Relaxed structures from a DFT study of randomly placed Ti vacancies in TiSi (Pnma); 3.1 per 100 lattice sites, or 6% of the Ti sites

They can include metastable forms, forms that only their symmetry keeps from distorting, and reference structures, such as a clean host or a free molecule. Many lattices were held, and may come from another functional. Learned potentials proposed many of the starting structures, and made any amorphous part.

A periodic cell (96 Si and 90 Ti atoms), relaxed in PBEsol with the lattice free:
186
Lattice="-12.9565 -0.001 -0.0046 -0.0011 -14.3616 0.002 0.0051 -0.0021 14.8959" pbc="T T T"
Ti -11.821 -13.469 0.637
Ti -11.809 -9.912 0.64
Ti -5.33 -9.851 0.637
Ti -5.331 -6.277 0.643
Ti -11.814 -2.656 0.634
Si -9.987 -11.679 0.716
Si -3.632 -11.747 0.686
Si -3.513 -8.078 0.74
Si -10.119 -8.024 0.719
Si -10.12 -4.544 0.719
Si -3.498 -4.465 0.706
Ti -5.341 -2.738 0.667
Si -9.989 -0.891 0.714
Si -3.637 -0.853 0.727
Si -6.66 -11.732 1.695
Si -0.174 -8.016 1.697
Si -0.171 -4.554 1.686
Si -6.663 -0.83 1.667
Ti -2.106 -13.475 1.826
Si -0.293 -11.703 1.769
Ti -8.573 -9.881 1.848
Si -6.77 -8.076 1.759
Ti -8.574 -6.286 1.842
Ti -2.092 -6.281 1.846
Si -6.782 -4.494 1.756
Ti -8.579 -2.687 1.85
Ti -2.081 -2.682 1.848
Si -0.289 -0.867 1.771
Ti -8.571 -13.465 1.851
Ti -2.085 -9.885 1.855
Ti -4.371 -11.657 3.138
Ti -10.855 -11.647 3.089
Ti -10.85 -8.108 3.15
Ti -4.39 -8.072 3.131
Ti -4.388 -4.477 3.117
Ti -10.856 -0.922 3.086
Ti -4.375 -0.925 3.144
Si -6.161 -13.471 3.191
Si -12.696 -9.869 3.188
Si -6.214 -9.894 3.187
Si -12.634 -6.283 3.222
Si -6.194 -6.28 3.212
Ti -10.851 -4.463 3.15
Si -12.693 -2.704 3.183
Si -6.23 -2.669 3.177
Si -12.638 -13.468 3.307
Si -9.479 -13.463 4.226
Si -2.97 -13.493 4.242
Si -9.431 -6.284 4.236
Si -2.937 -6.278 4.242
Ti -7.614 -11.698 4.33
Ti -1.193 -11.669 4.317
Si -9.43 -9.899 4.273
Si -2.977 -9.852 4.267
Ti -7.619 -8.077 4.328
Ti -1.141 -8.082 4.296
Ti -7.615 -4.488 4.339
Ti -1.145 -4.475 4.298
Si -9.436 -2.671 4.273
Si -2.977 -2.697 4.275
Ti -7.636 -0.873 4.312
Ti -1.181 -0.914 4.317
Ti -5.354 -13.447 5.579
Ti -5.326 -9.873 5.59
Ti -11.823 -9.825 5.598
Ti -11.803 -6.285 5.628
Ti -5.343 -6.279 5.602
Ti -11.827 -2.747 5.594
Ti -5.335 -2.721 5.555
Si -10.136 -11.732 5.678
Si -3.527 -11.679 5.697
Si -9.993 -8.076 5.701
Si -9.992 -4.49 5.702
Si -10.149 -0.838 5.671
Si -3.409 -8.009 5.772
Si -3.411 -4.551 5.772
Si -3.575 -0.893 5.792
Si -0.151 -11.748 6.642
Si -6.763 -11.69 6.741
Si -6.762 -8.088 6.721
Si -0.417 -8.011 6.744
Si -0.418 -4.557 6.738
Si -6.761 -4.46 6.749
Si -6.741 -0.899 6.68
Si -0.157 -0.829 6.651
Ti -8.579 -13.476 6.802
Ti -2.064 -13.463 6.801
Ti -8.578 -9.894 6.8
Ti -2.073 -9.92 6.811
Ti -8.565 -6.285 6.81
Ti -8.584 -2.664 6.804
Ti -2.053 -2.653 6.803
Si -6.084 -13.54 8.148
Ti -10.851 -11.655 8.113
Ti -4.378 -11.679 8.093
Si -12.699 -9.882 8.119
Ti -10.868 -8.077 8.086
Ti -4.414 -8.086 8.109
Ti -10.863 -4.49 8.083
Ti -4.408 -4.476 8.114
Si -12.686 -2.696 8.113
Si -6.083 -2.611 8.146
Ti -10.849 -0.92 8.11
Si -12.634 -13.468 8.172
Si -6.199 -9.888 8.173
Si -12.721 -6.276 8.199
Si -6.198 -6.28 8.168
Si -2.899 -6.278 9.099
Si -3.063 -13.598 9.153
Si -9.427 -13.468 9.193
Si -9.418 -9.879 9.201
Si -2.945 -9.878 9.196
Si -9.416 -6.278 9.2
Si -9.42 -2.696 9.198
Si -3.065 -2.571 9.159
Ti -7.603 -11.7 9.295
Ti -1.159 -11.711 9.283
Ti -7.615 -8.083 9.293
Ti -1.127 -8.102 9.329
Ti -7.598 -4.463 9.295
Ti -1.152 -4.427 9.327
Ti -7.634 -0.894 9.284
Ti -1.12 -0.897 9.298
Ti -11.826 -2.702 10.547
Ti -11.812 -13.466 10.571
Ti -5.342 -13.434 10.57
Si -3.484 -11.696 10.621
Ti -11.82 -9.869 10.551
Ti -5.319 -9.888 10.572
Si -9.989 -8.08 10.648
Si -3.511 -8.051 10.642
Ti -11.798 -6.285 10.57
Ti -5.325 -6.269 10.569
Si -3.492 -4.492 10.624
Ti -5.345 -2.73 10.565
Si -9.994 -11.675 10.657
Si -9.984 -4.483 10.651
Si -10.003 -0.901 10.654
Si -3.579 -0.906 10.81
Si -6.752 -11.709 11.729
Si -0.282 -11.664 11.683
Si -6.75 -8.082 11.687
Si -0.262 -8.05 11.719
Si -6.758 -4.472 11.723
Si -0.261 -4.521 11.711
Si -6.71 -0.875 11.684
Si -0.274 -0.903 11.694
Ti -8.573 -13.479 11.773
Ti -2.052 -13.467 11.757
Ti -8.569 -9.879 11.786
Ti -2.093 -9.86 11.783
Ti -8.56 -6.286 11.777
Ti -2.09 -6.285 11.775
Ti -8.564 -2.672 11.795
Ti -2.05 -2.717 11.759
Ti -10.849 -11.664 13.049
Ti -4.363 -11.625 13
Ti -10.843 -8.101 13.03
Ti -10.842 -4.467 13.026
Ti -4.371 -4.502 13.04
Si -12.66 -13.463 13.136
Si -6.197 -9.875 13.15
Ti -4.369 -8.088 13.057
Si -6.183 -6.287 13.143
Si -12.67 -2.69 13.145
Si -6.067 -2.626 13.138
Ti -10.848 -0.906 13.051
Si -6.011 -13.535 13.228
Si -12.675 -9.884 13.152
Si -12.619 -6.278 13.261
Si -3.108 -13.528 14.086
Si -3.077 -2.594 14.119
Si -9.425 -13.468 14.161
Ti -7.621 -11.701 14.236
Si -9.421 -9.863 14.202
Si -2.95 -9.895 14.207
Si -9.464 -6.281 14.163
Si -2.949 -6.284 14.177
Ti -1.187 -4.455 14.245
Si -9.427 -2.716 14.2
Ti -7.653 -0.907 14.224
Ti -1.161 -11.702 14.264
Ti -7.617 -8.07 14.261
Ti -1.163 -8.083 14.251
Ti -7.609 -4.485 14.252
Ti -1.144 -0.881 14.267

A periodic cell (96 Si and 90 Ti atoms), relaxed in PBEsol with the lattice free:
186
Lattice="-12.9601 0.0013 -0.0056 -0.0033 -10.7769 -9.9314 0.0052 -10.7743 9.9285" pbc="T T T"
Si -6.773 -11.675 -8.188
Si -0.17 -11.745 -8.237
Ti -8.586 -9.892 -8.101
Ti -2.083 -9.899 -8.08
Ti -10.86 -11.667 -6.783
Ti -4.381 -11.677 -6.817
Ti -10.869 -8.089 -6.825
Ti -4.38 -8.092 -6.809
Si -12.654 -13.474 -6.728
Si -6.202 -13.47 -6.74
Si -12.694 -9.898 -6.748
Si -6.204 -9.885 -6.735
Si -9.447 -13.502 -5.684
Si -2.968 -13.441 -5.678
Si -9.437 -9.88 -5.695
Si -2.964 -9.912 -5.675
Si -9.436 -6.299 -5.701
Si -2.959 -6.278 -5.703
Ti -7.615 -15.26 -5.597
Ti -1.171 -15.256 -5.612
Ti -7.638 -11.689 -5.608
Ti -1.137 -11.688 -5.599
Ti -7.613 -8.092 -5.592
Ti -1.157 -8.097 -5.6
Ti -5.351 -13.493 -4.359
Ti -11.829 -13.446 -4.351
Ti -5.348 -9.856 -4.353
Ti -11.826 -9.885 -4.34
Ti -11.813 -6.278 -4.331
Ti -5.337 -6.294 -4.322
Si -3.527 -15.269 -4.242
Si -10.003 -11.677 -4.234
Si -10.006 -8.087 -4.238
Si -3.52 -8.081 -4.237
Si -10.06 -15.265 -4.122
Si -3.573 -11.681 -4.127
Si -6.756 -15.254 -3.177
Si -0.241 -15.272 -3.239
Si -6.722 -11.672 -3.231
Si -0.286 -11.693 -3.179
Si -6.764 -8.1 -3.169
Si -0.28 -8.074 -3.211
Si -6.759 -4.481 -3.225
Si -0.266 -4.47 -3.204
Ti -8.548 -17.076 -3.139
Ti -2.088 -17.036 -3.121
Ti -8.544 -13.455 -3.135
Ti -2.07 -13.495 -3.136
Ti -8.574 -9.886 -3.118
Ti -2.069 -9.868 -3.139
Ti -8.584 -6.277 -3.12
Ti -2.088 -6.275 -3.123
Ti -10.854 -18.893 -1.871
Ti -10.867 -11.655 -1.854
Ti -10.839 -4.507 -1.893
Ti -4.421 -18.857 -1.838
Si -6.21 -17.064 -1.753
Si -12.569 -17.016 -1.803
Ti -4.385 -15.289 -1.849
Si -12.563 -13.535 -1.788
Si -6.078 -13.409 -1.773
Si -12.687 -9.877 -1.77
Si -6.082 -9.948 -1.759
Ti -10.86 -8.08 -1.839
Ti -4.387 -8.064 -1.844
Si -12.678 -6.285 -1.752
Si -6.211 -6.276 -1.751
Ti -4.39 -4.481 -1.849
Si -6.202 -2.667 -1.779
Si -12.638 -2.679 -1.712
Si -2.9 -20.644 -0.835
Si -9.541 -16.983 -0.8
Si -9.543 -13.51 -0.781
Si -3.065 -13.398 -0.793
Si -3.064 -9.954 -0.791
Si -9.433 -20.672 -0.696
Si -2.949 -17.063 -0.734
Ti -7.653 -11.697 -0.664
Si -9.439 -9.902 -0.719
Si -9.429 -6.275 -0.699
Si -2.955 -6.288 -0.723
Ti -1.169 -4.491 -0.658
Si -9.482 -2.688 -0.745
Si -2.96 -2.69 -0.731
Ti -7.637 -18.844 -0.648
Ti -1.122 -18.816 -0.624
Ti -7.611 -15.234 -0.627
Ti -1.157 -15.245 -0.64
Ti -1.14 -11.69 -0.647
Ti -7.616 -8.112 -0.63
Ti -1.157 -8.103 -0.626
Ti -7.62 -4.469 -0.646
Ti -7.618 -0.909 -0.638
Ti -1.16 -0.917 -0.627
Ti -5.332 -20.653 0.631
Ti -11.798 -20.623 0.629
Ti -11.832 -17.07 0.649
Ti -5.318 -17.065 0.634
Ti -11.833 -13.473 0.622
Ti -11.822 -9.867 0.6
Ti -11.814 -6.313 0.633
Ti -5.328 -6.292 0.637
Ti -5.332 -2.681 0.629
Si -3.501 -18.888 0.712
Si -9.977 -18.829 0.695
Si -10.041 -15.266 0.726
Si -3.499 -15.244 0.703
Ti -5.343 -13.481 0.664
Si -3.558 -11.677 0.733
Ti -5.344 -9.868 0.673
Si -9.996 -8.084 0.733
Si -3.501 -8.101 0.715
Si -3.52 -4.486 0.728
Si -10.126 -4.428 0.702
Si -10.128 -0.965 0.713
Si -3.514 -0.867 0.709
Si -10.025 -11.689 0.798
Si -6.765 -18.857 1.746
Si -6.8 -11.675 1.741
Si -0.246 -11.67 1.731
Si -6.76 -4.491 1.745
Si -0.178 -4.417 1.684
Si -0.287 -18.859 1.762
Ti -2.097 -17.063 1.833
Ti -8.563 -17.042 1.83
Si -6.735 -15.256 1.778
Si -0.287 -15.244 1.774
Ti -8.557 -13.517 1.789
Ti -2.097 -9.902 1.83
Ti -8.555 -9.846 1.806
Si -6.746 -8.087 1.785
Si -0.282 -8.109 1.781
Ti -8.576 -6.272 1.836
Ti -8.572 -2.698 1.832
Ti -2.101 -2.68 1.844
Ti -2.1 -13.446 1.854
Ti -2.083 -6.272 1.851
Ti -10.859 -15.271 3.127
Ti -4.389 -15.236 3.106
Ti -4.377 -11.663 3.127
Ti -10.866 -8.055 3.123
Ti -4.398 -8.113 3.113
Ti -10.859 -4.504 3.139
Ti -4.377 -4.482 3.123
Si -12.687 -17.055 3.21
Si -6.188 -17.061 3.21
Si -12.552 -13.4 3.186
Si -12.545 -9.943 3.192
Si -12.704 -6.261 3.172
Si -6.19 -6.284 3.215
Si -6.304 -13.392 3.277
Si -6.309 -9.951 3.279
Si -9.44 -13.389 4.198
Si -9.453 -9.934 4.214
Si -2.915 -9.874 4.223
Ti -7.636 -15.273 4.328
Ti -1.14 -15.234 4.32
Si -2.963 -13.445 4.253
Ti -1.136 -11.684 4.297
Ti -7.645 -8.06 4.334
Ti -1.118 -8.08 4.303
Si -2.974 -6.312 4.253
Si -9.444 -6.249 4.256
Si -9.982 -15.239 5.637
Ti -11.825 -13.453 5.619
Ti -5.279 -13.453 5.61
Ti -11.812 -9.872 5.628
Ti -5.299 -9.862 5.612
Ti -11.833 -6.323 5.567
Ti -5.316 -6.3 5.609
Si -3.519 -15.265 5.681
Si -9.99 -11.669 5.691
Si -3.406 -11.597 5.748
Si -9.99 -8.092 5.657
Si -3.399 -8.153 5.756
Si -6.802 -11.666 6.609
Si -0.396 -11.631 6.742
Si -6.763 -8.087 6.711
Ti -8.576 -13.474 6.813
Ti -2.09 -13.49 6.805
Ti -8.593 -9.866 6.827
Si -0.381 -8.127 6.754
Ti -4.405 -11.667 8.095
Ti -10.855 -11.638 8.061
Si -12.718 -9.882 8.19
Si -6.212 -9.899 8.158

A periodic cell (96 Si and 90 Ti atoms), relaxed in PBEsol with the lattice free:
186
Lattice="6.4769 -10.7708 0.0024 12.95 7.178 0.0118 0.0112 0.0037 14.9054" pbc="T T T"
Ti 7.635 -9.899 0.64
Ti 14.101 -6.288 0.647
Ti 7.616 -6.249 0.646
Ti 14.089 -2.695 0.641
Ti 14.106 0.912 0.647
Ti 14.085 4.482 0.648
Si 9.413 -8.068 0.73
Si 9.445 -4.463 0.708
Si 15.905 -4.488 0.739
Ti 7.61 -2.709 0.671
Si 9.39 -0.901 0.74
Si 15.9 -0.902 0.739
Ti 7.601 0.896 0.681
Si 9.439 2.667 0.707
Si 3.064 -4.415 0.794
Si 3.063 -0.977 0.8
Si 6.215 -8.081 1.752
Ti 4.383 -6.314 1.848
Si 12.66 -4.492 1.764
Si 6.057 -4.429 1.766
Ti 10.848 -2.683 1.847
Si 6.054 -0.954 1.767
Si 12.667 -0.897 1.753
Ti 4.369 0.926 1.844
Ti 10.849 0.881 1.85
Si 6.191 2.701 1.763
Si 12.655 2.688 1.769
Si 12.666 6.279 1.777
Ti 10.846 -6.283 1.866
Ti 17.331 -2.692 1.862
Ti 10.85 4.484 1.855
Ti 8.58 -8.075 3.144
Ti 8.582 -4.461 3.119
Ti 15.05 -4.478 3.14
Ti 8.567 -0.916 3.138
Ti 15.05 -0.9 3.136
Ti 8.574 2.678 3.126
Si 6.762 -9.864 3.22
Si 6.761 -6.257 3.178
Si 13.241 -6.277 3.23
Si 6.702 -2.696 3.203
Si 13.224 -2.693 3.212
Ti 2.066 -0.883 3.154
Si 6.746 0.876 3.192
Si 13.221 0.884 3.214
Ti 15.015 2.673 3.155
Si 13.231 4.482 3.228
Si 3.539 -2.681 4.199
Si 3.554 0.896 4.247
Ti 5.356 -8.06 4.343
Si 9.971 -6.257 4.292
Si 9.981 -2.694 4.282
Si 16.472 -2.66 4.274
Ti 11.795 -0.911 4.345
Si 9.983 0.858 4.265
Si 16.472 0.874 4.265
Ti 5.339 2.711 4.332
Si 9.992 4.481 4.256
Ti 11.802 6.293 4.348
Ti 5.338 -4.503 4.383
Ti 11.806 -4.48 4.361
Ti 5.351 -0.902 4.358
Ti 11.804 2.673 4.356
Ti 7.585 -2.676 5.541
Ti 7.618 -9.875 5.607
Ti 7.62 -6.311 5.574
Ti 14.084 -6.308 5.637
Ti 14.095 -2.71 5.584
Ti 7.596 0.915 5.585
Ti 14.093 0.928 5.582
Ti 14.106 4.498 5.627
Si 2.957 -4.464 5.695
Si 15.904 -4.493 5.711
Si 9.422 2.677 5.711
Si 9.541 -8.143 5.768
Si 9.361 -4.462 5.835
Si 3.059 -0.852 5.757
Si 9.364 -0.903 5.829
Si 15.868 -0.885 5.819
Si 12.728 -0.891 6.72
Si 12.669 6.272 6.742
Si 6.204 -8.052 6.767
Ti 10.888 -6.254 6.803
Ti 4.423 -6.247 6.797
Si 6.272 -4.458 6.758
Si 12.696 -4.469 6.776
Ti 4.387 -2.714 6.819
Ti 10.932 -2.675 6.796
Ti 17.369 -2.701 6.807
Si 6.138 -0.88 6.78
Ti 10.887 0.888 6.809
Si 6.057 2.603 6.786
Si 12.684 2.677 6.766
Ti 10.861 4.477 6.82
Ti 8.555 -8.091 8.113
Ti 15.055 -4.512 8.105
Si 7.069 -2.667 8.122
Ti 2.066 -0.912 8.109
Ti 8.575 2.686 8.1
Ti 15.049 2.716 8.105
Si 6.761 -9.873 8.176
Si 13.224 -6.302 8.17
Si 6.904 -6.209 8.178
Si 13.379 -2.623 8.173
Si 6.842 0.846 8.192
Si 13.36 0.832 8.18
Si 13.21 4.48 8.212
Si 9.911 -6.211 9.148
Si 9.755 -2.646 9.093
Si 3.596 0.886 9.108
Si 3.546 -2.688 9.198
Si 16.381 -2.612 9.152
Si 9.889 0.78 9.154
Si 16.395 0.84 9.158
Si 10.014 4.472 9.22
Ti 5.359 -8.051 9.298
Ti 5.349 -4.474 9.294
Ti 11.802 -4.438 9.294
Ti 5.358 -0.944 9.314
Ti 11.794 -0.921 9.299
Ti 11.798 2.632 9.303
Ti 5.353 2.711 9.347
Ti 11.794 6.303 9.316
Ti 7.633 -9.857 10.574
Si 9.476 -8.089 10.631
Ti 7.638 -6.301 10.604
Ti 14.105 -6.298 10.577
Si 2.991 -4.496 10.636
Si 9.428 -4.46 10.633
Si 15.932 -4.473 10.647
Ti 7.602 -2.698 10.592
Ti 14.099 -2.712 10.603
Si 2.967 -0.869 10.648
Ti 7.625 0.932 10.597
Ti 14.103 0.917 10.609
Si 9.461 2.664 10.649
Ti 14.115 4.489 10.584
Si 15.891 -0.894 10.677
Si 9.398 -0.912 10.754
Si 6.198 -8.075 11.696
Si 6.197 -4.473 11.711
Si 12.674 -4.495 11.688
Si 6.229 -0.89 11.685
Si 12.678 -0.898 11.694
Si 6.197 2.678 11.745
Si 12.678 2.698 11.698
Si 12.682 6.284 11.703
Ti 4.388 -6.283 11.789
Ti 10.86 -6.276 11.772
Ti 4.383 -2.676 11.773
Ti 10.892 -2.706 11.755
Ti 17.345 -2.686 11.788
Ti 4.38 0.885 11.805
Ti 10.901 0.896 11.77
Ti 10.864 4.487 11.786
Ti 8.592 -8.071 13.05
Ti 8.593 -4.501 13.047
Ti 15.062 -4.483 13.056
Si 6.889 -2.629 13.144
Ti 2.109 -0.905 13.065
Ti 15.061 -0.897 13.081
Ti 8.581 2.715 13.051
Ti 15.062 2.701 13.059
Si 6.776 -9.868 13.153
Si 6.769 -6.281 13.155
Si 13.23 -6.272 13.167
Si 13.241 -2.691 13.153
Si 6.889 0.835 13.154
Si 13.249 0.899 13.16
Si 13.243 4.482 13.164
Si 9.9 -2.612 14.11
Si 9.896 0.823 14.115
Si 10.02 -6.282 14.184
Ti 5.355 -4.483 14.235
Si 3.564 -2.69 14.169
Si 16.489 -2.694 14.186
Ti 5.338 -0.878 14.245
Si 3.511 0.881 14.205
Si 16.472 0.921 14.215
Si 10.01 4.49 14.184
Ti 5.342 -8.069 14.275
Ti 11.802 -4.461 14.279
Ti 11.825 -0.892 14.284
Ti 5.342 2.668 14.272
Ti 11.804 2.677 14.281
Ti 11.826 6.282 14.284
